Relaxed point defects in NaNdS2 (R-3m)

Each is one defect in a periodic cell, named by the atoms that it adds and removes. Nearby atoms may have rearranged, and its site needn't be the most stable one. Unless it was free, the lattice is the bulk crystal's, which may come from another functional.

S in place of one Nd atom (Na12Nd11S25, charge -2, atomic moments summing to 0.6 μB), loosely relaxed in r2SCAN:
48
Lattice="-8.2459 2.3804 -6.6469 -2.0615 -8.3313 -6.6469 -10.3073 1.1902 6.6469" pbc="T T T"
Nd -10.298 -3.542 -9.997
S -10.278 -5.928 -8.423
S -6.172 -5.934 -8.436
S -12.331 -2.369 -8.436
S -8.225 -2.37 -8.438
Na -16.519 -4.69 -6.729
Na -12.266 -4.62 -6.663
Na -4.215 -4.736 -6.615
Na -6.214 -1.272 -6.62
Na -10.292 -1.161 -6.625
Na -8.348 -4.813 -6.523
S -8.091 -7.218 -4.97
S -10.299 -3.385 -4.971
S -4.105 -7.137 -4.856
S -18.528 -3.552 -4.903
S -14.392 -3.599 -4.885
S -6.19 -3.569 -4.891
S -12.366 0.004 -4.854
S -8.238 0.021 -4.86
S -11.576 -6.65 -3.512
Nd -6.301 -5.952 -3.3
Nd -14.355 -5.939 -3.269
Nd -8.306 -2.473 -3.301
Nd -16.463 -2.361 -3.347
Nd -12.299 -2.44 -3.327
Nd -4.129 -2.379 -3.319
Nd -10.308 1.194 -3.315
Nd -6.163 1.189 -3.35
Nd -14.445 1.287 -3.327
S -14.432 -1.188 -1.802
S -6.16 -1.158 -1.786
S -10.3 -1.171 -1.718
S -2.091 -1.202 -1.735
S -12.349 2.383 -1.716
S -8.079 -4.657 -1.641
S -12.529 -4.616 -1.56
S -16.449 2.176 -1.565
Na -10.262 -3.621 -0.076
Na -12.56 -0.101 -0.067
Na -12.305 -7.099 -0.041
Na -6.127 -3.537 -0.005
Na -8.068 0.019 -0.015
Na -4.098 0.004 0.026
S -10.402 1.117 1.347
S -12.362 -2.349 1.778
S -8.249 -2.33 1.763
S -14.403 1.19 1.777
Nd -10.259 -1.115 3.379

S in place of one Nd atom (Na12Nd11S25, charge -4, atomic moments summing to 0.6 μB), relaxed in r2SCAN:
48
Lattice="-8.2459 2.3804 -6.6469 -2.0615 -8.3313 -6.6469 -10.3073 1.1902 6.6469" pbc="T T T"
Nd -10.289 -3.501 -9.966
S -6.191 -5.896 -8.483
S -10.325 -5.915 -8.387
S -8.231 -2.361 -8.447
S -12.327 -2.346 -8.411
Na -16.59 -4.689 -6.755
Na -12.309 -4.762 -6.551
Na -8.313 -4.78 -6.564
Na -6.224 -1.476 -6.551
Na -10.252 -1.131 -6.631
S -7.779 -7.176 -5.216
S -10.28 -3.374 -4.991
S -6.161 -3.563 -4.871
S -18.551 -3.538 -4.898
S -14.435 -3.518 -4.943
S -12.38 0.042 -4.864
S -4.037 -7.134 -4.847
S -8.275 0.028 -4.808
Nd -14.333 -5.896 -3.393
Nd -12.322 -2.436 -3.354
Nd -16.479 -2.312 -3.35
Nd -6.277 -5.943 -3.331
Nd -8.317 -2.451 -3.278
Nd -4.079 -2.355 -3.31
Nd -10.357 1.203 -3.302
Nd -6.188 1.2 -3.309
Nd -14.592 1.459 -3.341
S -14.434 -1.159 -1.841
S -6.152 -1.156 -1.782
S -2.01 -1.136 -1.761
S -12.413 2.435 -1.762
S -12.542 -4.64 -1.694
S -8.056 -4.638 -1.652
S -10.334 -1.181 -1.748
S -16.513 1.917 -1.24
Na -12.267 -7.047 -0.084
Na -10.324 -3.617 -0.107
Na -12.587 -0.048 -0.094
Na -3.92 -0.042 -0.057
Na -14.449 -3.568 -0.022
Na -6.135 -3.485 0.003
Na -8.247 0.297 0.289
S -10.771 1.125 1.421
S -8.257 -2.37 1.702
S -12.368 -2.357 1.773
S -14.497 1.187 1.808
Nd -10.134 -0.918 3.298
S -8.227 1.073 3.317

Na in place of one S atom (Na13Nd12S23, charge +1), relaxed in r2SCAN:
48
Lattice="-8.2459 2.3804 -6.6469 -2.0615 -8.3313 -6.6469 -10.3073 1.1902 6.6469" pbc="T T T"
Nd -10.32 -3.544 -10.005
S -6.177 -5.972 -8.401
S -12.378 -2.384 -8.435
S -8.26 -2.367 -8.4
Na -10.324 -5.961 -6.853
Na -16.537 -4.752 -6.651
Na -12.811 -4.524 -6.669
Na -7.837 -4.531 -6.66
Na -10.303 -1.202 -6.679
S -8.3 -7.114 -4.97
S -10.313 -3.628 -4.971
S -4.116 -7.141 -4.906
S -18.572 -3.581 -4.874
S -14.488 -3.542 -4.864
S -6.122 -3.534 -4.889
S -12.376 -0.002 -4.922
S -8.244 0.007 -4.906
Nd -6.191 -5.949 -3.383
Nd -8.248 -2.386 -3.383
Nd -10.331 1.177 -3.392
Nd -6.169 1.168 -3.358
Nd -14.427 -5.952 -3.34
Nd -10.306 -5.949 -3.27
Nd -16.519 -2.396 -3.294
Nd -12.375 -2.376 -3.348
Nd -4.099 -2.366 -3.31
Nd -14.431 1.184 -3.348
S -8.23 -4.751 -1.781
S -12.369 -4.746 -1.77
S -14.42 -1.183 -1.781
S -10.298 -1.2 -1.805
S -6.194 -1.194 -1.789
S -2.037 -1.174 -1.773
S -16.48 2.373 -1.768
S -12.374 2.394 -1.807
Na -12.367 -7.139 -0.001
Na -14.367 -3.554 -0.022
Na -10.322 -3.615 -0.004
Na -6.211 -3.579 -0.014
Na -8.263 -0.495 -0.02
Na -16.446 0.045 -0.02
Na -12.36 0.005 -0.035
Na -4.13 0.011 -0.03
S -12.345 -2.373 1.746
S -14.413 1.209 1.745
S -10.263 1.215 1.689
S -8.253 -2.442 1.784
Nd -10.308 -1.186 3.311

Na in place of one S atom (Na13Nd12S23, charge +3), relaxed in r2SCAN:
48
Lattice="-8.2459 2.3804 -6.6469 -2.0615 -8.3313 -6.6469 -10.3073 1.1902 6.6469" pbc="T T T"
Nd -10.304 -3.36 -10.225
S -12.317 -2.446 -8.463
S -6.264 -6.009 -8.426
S -8.338 -2.422 -8.427
Na -16.483 -4.736 -6.68
Na -12.917 -4.478 -6.656
Na -10.311 -1.283 -6.707
Na -7.752 -4.481 -6.606
Na -8.256 2.376 -6.633
Na -10.333 -5.957 -6.41
S -8.325 -7.105 -4.959
S -10.316 -3.654 -4.953
S -12.467 -0.056 -5.01
S -4.09 -7.155 -4.9
S -18.593 -3.594 -4.878
S -6.083 -3.512 -4.854
S -8.24 0.038 -4.901
S -14.513 -3.565 -4.826
Nd -10.507 1.074 -3.628
Nd -5.999 1.087 -3.576
Nd -6.175 -5.952 -3.396
Nd -8.242 -2.368 -3.394
Nd -14.382 -5.957 -3.283
Nd -16.531 -2.401 -3.277
Nd -12.407 -2.411 -3.328
Nd -14.478 1.175 -3.327
Nd -4.091 -2.361 -3.239
Nd -10.278 -5.936 -3.14
S -10.297 -1.116 -1.86
S -12.299 2.356 -1.863
S -8.185 -4.725 -1.756
S -14.43 -1.189 -1.777
S -6.213 -1.115 -1.816
S -12.37 -4.728 -1.713
S -2.031 -1.174 -1.726
S -16.467 2.363 -1.711
Na -12.307 0.04 -0.078
Na -4.204 0.04 -0.06
Na -10.279 -3.567 -0.035
Na -6.248 -3.606 -0.002
Na -14.402 -3.506 -0.035
Na -8.269 -0.603 -0.01
Na -16.427 -0.011 -0.035
S -12.35 -2.27 1.699
S -14.328 1.151 1.699
S -10.234 1.233 1.724
S -8.282 -2.451 1.817
Nd -10.286 -1.145 3.364

Na in place of one S atom (Na13Nd12S23, charge +2, atomic moments summing to 0.2 μB), loosely relaxed in r2SCAN:
48
Lattice="-8.2459 2.3804 -6.6469 -2.0615 -8.3313 -6.6469 -10.3073 1.1902 6.6469" pbc="T T T"
Nd -10.308 -3.485 -10.085
S -6.207 -5.988 -8.411
S -12.358 -2.408 -8.448
S -8.29 -2.383 -8.411
Na -16.52 -4.748 -6.665
Na -12.859 -4.511 -6.665
Na -10.306 -1.227 -6.69
Na -10.322 -5.957 -6.632
Na -7.796 -4.504 -6.641
Na -8.253 2.379 -6.641
S -8.319 -7.106 -4.976
S -10.316 -3.649 -4.975
S -4.109 -7.141 -4.905
S -18.58 -3.586 -4.879
S -14.498 -3.552 -4.855
S -6.105 -3.523 -4.88
S -12.39 -0.012 -4.941
S -8.241 0.015 -4.905
Nd -10.387 1.146 -3.474
Nd -6.189 -5.95 -3.391
Nd -8.247 -2.384 -3.391
Nd -6.11 1.146 -3.439
Nd -14.402 -5.954 -3.32
Nd -16.523 -2.398 -3.291
Nd -12.388 -2.402 -3.341
Nd -4.095 -2.364 -3.282
Nd -14.459 1.187 -3.343
Nd -10.292 -5.941 -3.214
S -8.21 -4.739 -1.769
S -14.421 -1.182 -1.788
S -10.302 -1.172 -1.83
S -6.202 -1.166 -1.801
S -2.032 -1.173 -1.759
S -12.352 2.374 -1.83
S -12.373 -4.743 -1.749
S -16.479 2.371 -1.749
Na -10.311 -3.602 -0.018
Na -6.21 -3.583 -0.009
Na -14.382 -3.534 -0.031
Na -8.272 -0.546 -0.017
Na -16.44 0.028 -0.031
Na -12.344 0.012 -0.047
Na -4.151 0.021 -0.041
S -12.346 -2.357 1.741
S -14.398 1.198 1.739
S -10.243 1.226 1.689
S -8.264 -2.447 1.793
Nd -10.296 -1.164 3.329

Nd in place of one S atom (Na12Nd13S23, charge +1, atomic moments summing to 0.9 μB), relaxed in r2SCAN:
48
Lattice="-8.2459 2.3804 -6.6469 -2.0615 -8.3313 -6.6469 -10.3073 1.1902 6.6469" pbc="T T T"
Nd -10.337 -3.539 -10.061
S -6.14 -5.98 -8.395
S -12.361 -2.398 -8.449
S -8.293 -2.395 -8.39
Na -13.234 -4.32 -6.843
Na -7.621 -4.467 -6.722
Na -10.292 -1.171 -6.677
Na -16.607 -4.783 -6.622
Na -8.235 2.356 -6.626
Nd -10.489 -5.833 -6.54
S -8.366 -7.049 -5.069
S -10.26 -3.592 -4.966
S -4.131 -7.161 -4.94
S -18.573 -3.604 -4.86
S -6.085 -3.508 -4.887
S -12.388 -0.019 -4.946
S -8.222 -0.012 -4.887
S -14.511 -3.525 -4.8
Nd -6.199 -5.935 -3.448
Nd -8.203 -2.395 -3.356
Nd -14.444 1.169 -3.376
Nd -10.327 1.155 -3.413
Nd -14.413 -5.948 -3.308
Nd -16.535 -2.394 -3.284
Nd -12.374 -2.367 -3.318
Nd -4.064 -2.36 -3.322
Nd -6.17 1.159 -3.301
Nd -10.274 -5.961 -3.156
S -12.385 2.378 -1.861
S -14.415 -1.171 -1.767
S -10.285 -1.193 -1.798
S -6.135 -1.234 -1.765
S -2.005 -1.183 -1.761
S -8.159 -4.76 -1.732
S -12.366 -4.734 -1.738
S -16.465 2.327 -1.734
Na -8.208 -0.695 -0.111
Na -4.083 -0.011 -0.054
Na -14.334 -3.557 -0.01
Na -10.321 -3.626 0.006
Na -6.175 -3.559 -0.018
Na -12.398 -0.004 -0.047
Na -16.433 0.063 0.013
S -12.333 -2.368 1.721
S -10.287 1.184 1.675
S -8.263 -2.469 1.786
S -14.409 1.22 1.76
Nd -10.291 -1.206 3.331

Nd in place of one S atom (Na12Nd13S23, charge +3), relaxed in r2SCAN:
48
Lattice="-8.2459 2.3804 -6.6469 -2.0615 -8.3313 -6.6469 -10.3073 1.1902 6.6469" pbc="T T T"
Nd -10.323 -3.531 -10.073
S -6.21 -5.994 -8.407
S -12.352 -2.397 -8.446
S -8.297 -2.377 -8.409
Na -13.107 -4.384 -6.791
Na -7.565 -4.359 -6.75
Na -10.299 -1.151 -6.706
Na -16.544 -4.793 -6.608
Na -8.284 2.355 -6.618
Nd -10.318 -5.958 -6.454
S -8.335 -7.08 -4.999
S -10.298 -3.677 -5.002
S -4.131 -7.143 -4.923
S -18.589 -3.592 -4.908
S -6.068 -3.502 -4.858
S -12.401 -0.017 -4.934
S -8.25 -0.006 -4.924
S -14.516 -3.537 -4.829
Nd -10.361 1.157 -3.451
Nd -6.151 -5.917 -3.397
Nd -8.202 -2.367 -3.396
Nd -6.16 1.159 -3.423
Nd -14.449 -5.926 -3.305
Nd -16.549 -2.411 -3.314
Nd -12.418 -2.371 -3.338
Nd -4.064 -2.346 -3.292
Nd -14.446 1.142 -3.337
Nd -10.288 -5.941 -2.991
S -14.434 -1.194 -1.782
S -10.311 -1.206 -1.849
S -6.191 -1.167 -1.798
S -2.004 -1.157 -1.775
S -12.383 2.387 -1.85
S -12.393 -4.724 -1.731
S -8.176 -4.721 -1.745
S -16.471 2.341 -1.73
Na -8.295 -0.823 -0.145
Na -12.396 -0.014 -0.064
Na -4.088 -0.01 -0.059
Na -10.361 -3.601 0.038
Na -6.168 -3.56 -0.01
Na -14.342 -3.537 0.005
Na -16.416 0.062 0.003
S -12.328 -2.349 1.748
S -14.385 1.21 1.75
S -10.223 1.239 1.655
S -8.259 -2.468 1.816
Nd -10.296 -1.217 3.339

Nd in place of one S atom (Na12Nd13S23, charge +5), loosely relaxed in r2SCAN:
48
Lattice="-8.2459 2.3804 -6.6469 -2.0615 -8.3313 -6.6469 -10.3073 1.1902 6.6469" pbc="T T T"
Nd -10.317 -3.351 -10.31
S -12.279 -2.479 -8.464
S -6.334 -6.031 -8.431
S -8.392 -2.457 -8.44
Na -13.153 -4.38 -6.749
Na -7.505 -4.315 -6.7
Na -10.316 -1.234 -6.731
Na -16.465 -4.775 -6.619
Na -14.48 -1.225 -6.617
Na -8.304 2.345 -6.61
Nd -10.298 -5.956 -6.423
S -8.393 -7.054 -4.954
S -10.302 -3.747 -4.961
S -12.503 -0.075 -5.014
S -4.131 -7.142 -4.943
S -18.605 -3.599 -4.934
S -8.249 -0.007 -4.944
S -14.525 -3.563 -4.775
S -6.036 -3.483 -4.802
Nd -10.517 1.068 -3.687
Nd -5.997 1.076 -3.664
Nd -6.128 -5.918 -3.38
Nd -8.191 -2.35 -3.381
Nd -16.57 -2.424 -3.301
Nd -12.446 -2.399 -3.291
Nd -14.488 1.132 -3.289
Nd -14.423 -5.92 -3.221
Nd -4.059 -2.342 -3.21
Nd -10.276 -5.93 -2.878
S -10.297 -1.107 -1.892
S -12.293 2.346 -1.893
S -14.456 -1.207 -1.77
S -6.225 -1.062 -1.819
S -12.398 -4.701 -1.658
S -8.14 -4.699 -1.711
S -2.004 -1.157 -1.718
S -16.454 2.33 -1.657
Na -8.302 -0.884 -0.103
Na -12.34 0.016 -0.124
Na -4.166 0.018 -0.086
Na -14.382 -3.471 0.003
Na -10.312 -3.536 0.027
Na -16.38 -0.006 0
S -12.327 -2.214 1.703
S -14.267 1.146 1.704
S -10.152 1.289 1.707
S -8.289 -2.468 1.874
Nd -10.275 -1.191 3.422

Nd in place of one S atom (Na12Nd13S23, charge +2, atomic moments summing to 0.5 μB), loosely relaxed in r2SCAN:
48
Lattice="-8.2459 2.3804 -6.6469 -2.0615 -8.3313 -6.6469 -10.3073 1.1902 6.6469" pbc="T T T"
Nd -10.342 -3.542 -10.082
S -12.368 -2.412 -8.465
S -6.132 -5.981 -8.396
S -8.307 -2.414 -8.389
Na -13.242 -4.323 -6.843
Na -7.611 -4.477 -6.728
Na -10.301 -1.178 -6.683
Na -16.598 -4.788 -6.604
Na -8.236 2.362 -6.629
Nd -10.49 -5.821 -6.533
S -4.129 -7.156 -4.952
S -8.377 -7.052 -5.05
S -10.276 -3.593 -4.951
S -18.574 -3.613 -4.859
S -6.079 -3.509 -4.888
S -12.394 -0.026 -4.939
S -8.216 0.004 -4.883
S -14.506 -3.528 -4.793
Nd -6.199 -5.94 -3.457
Nd -10.352 1.16 -3.455
Nd -8.187 -2.376 -3.358
Nd -14.445 1.166 -3.375
Nd -14.41 -5.946 -3.305
Nd -16.536 -2.404 -3.285
Nd -12.391 -2.364 -3.306
Nd -4.054 -2.362 -3.319
Nd -6.148 1.156 -3.309
Nd -10.268 -5.969 -3.128
S -12.393 2.38 -1.868
S -14.426 -1.162 -1.777
S -10.279 -1.18 -1.808
S -6.139 -1.238 -1.778
S -2.009 -1.18 -1.759
S -8.166 -4.75 -1.743
S -12.359 -4.727 -1.739
S -16.472 2.333 -1.743
Na -8.201 -0.701 -0.106
Na -4.091 -0.008 -0.059
Na -10.317 -3.621 0.01
Na -6.178 -3.564 -0.013
Na -14.331 -3.548 -0.018
Na -12.396 0.002 -0.048
Na -16.427 0.07 0.015
S -12.32 -2.37 1.733
S -10.264 1.196 1.682
S -8.263 -2.469 1.798
S -14.393 1.215 1.773
Nd -10.302 -1.227 3.346

Nd in place of one S atom (Na12Nd13S23, charge +4, atomic moments summing to 0.3 μB), loosely relaxed in r2SCAN:
48
Lattice="-8.2459 2.3804 -6.6469 -2.0615 -8.3313 -6.6469 -10.3073 1.1902 6.6469" pbc="T T T"
Nd -10.322 -3.452 -10.186
S -12.325 -2.432 -8.453
S -6.268 -6.011 -8.417
S -8.34 -2.417 -8.422
Na -13.128 -4.379 -6.764
Na -7.535 -4.342 -6.717
Na -10.311 -1.196 -6.725
Na -16.494 -4.777 -6.612
Na -14.435 -1.195 -6.63
Na -8.299 2.347 -6.617
Nd -10.312 -5.961 -6.474
S -8.375 -7.067 -4.984
S -10.304 -3.723 -4.99
S -12.436 -0.038 -4.961
S -4.138 -7.142 -4.938
S -18.593 -3.591 -4.924
S -8.255 -0.012 -4.938
S -14.519 -3.545 -4.799
S -6.052 -3.494 -4.829
Nd -10.431 1.119 -3.556
Nd -6.09 1.121 -3.539
Nd -6.144 -5.921 -3.39
Nd -8.2 -2.36 -3.391
Nd -14.435 -5.924 -3.266
Nd -16.556 -2.417 -3.307
Nd -12.429 -2.385 -3.312
Nd -4.059 -2.342 -3.257
Nd -14.465 1.141 -3.311
Nd -10.283 -5.936 -2.937
S -10.305 -1.161 -1.863
S -12.343 2.369 -1.863
S -14.443 -1.198 -1.776
S -2.003 -1.155 -1.754
S -6.208 -1.125 -1.808
S -12.394 -4.714 -1.697
S -8.159 -4.709 -1.729
S -16.464 2.336 -1.696
Na -8.293 -0.855 -0.12
Na -12.372 0.002 -0.085
Na -4.132 0.001 -0.075
Na -10.33 -3.562 0.036
Na -14.361 -3.501 0.002
Na -16.398 0.027 0.003
S -12.326 -2.299 1.731
S -14.341 1.19 1.731
S -10.184 1.267 1.672
S -8.269 -2.469 1.848
Nd -10.286 -1.204 3.378

Nd in place of one Na atom (Na11Nd13S24, charge +2), relaxed in r2SCAN:
48
Lattice="-8.2459 2.3804 -6.6469 -2.0615 -8.3313 -6.6469 -10.3073 1.1902 6.6469" pbc="T T T"
Nd -10.308 -3.546 -9.881
S -10.3 -5.948 -8.377
S -6.163 -5.947 -8.419
S -12.384 -2.378 -8.406
S -8.231 -2.366 -8.419
Na -8.231 -4.753 -6.658
Na -16.442 -4.742 -6.659
Na -12.375 -4.756 -6.647
Na -10.354 -1.222 -6.636
Na -6.156 -1.244 -6.649
Nd -8.247 2.378 -6.646
S -8.232 -7.157 -4.896
S -4.059 -7.182 -4.934
S -18.615 -3.607 -4.937
S -14.428 -3.558 -4.893
S -10.313 -3.555 -4.895
S -6.184 -3.572 -4.887
S -12.363 0.003 -4.853
S -8.251 0.073 -4.934
Nd -14.455 -5.939 -3.415
Nd -10.291 -5.946 -3.426
Nd -6.198 -5.948 -3.322
Nd -16.47 -2.369 -3.315
Nd -12.367 -2.371 -3.328
Nd -8.248 -2.395 -3.32
Nd -4.145 -2.393 -3.336
Nd -14.421 1.185 -3.328
Nd -10.321 1.181 -3.225
Nd -6.162 1.175 -3.236
S -8.252 -4.766 -1.796
S -14.431 -1.192 -1.765
S -10.304 -1.209 -1.755
S -6.187 -1.204 -1.757
S -12.382 2.392 -1.756
S -12.363 -4.841 -1.716
S -1.998 -1.157 -1.713
S -16.558 2.42 -1.714
Na -6.186 -3.571 -0.002
Na -14.459 -3.519 -0.006
Na -10.281 -3.541 -0.008
Na -12.39 -0.013 0.009
Na -8.242 -0.011 -0.004
Na -4.168 -0.006 0.006
S -10.316 1.184 1.728
S -12.385 -2.399 1.768
S -8.232 -2.385 1.754
S -14.454 1.185 1.767
Nd -10.306 -1.219 3.233
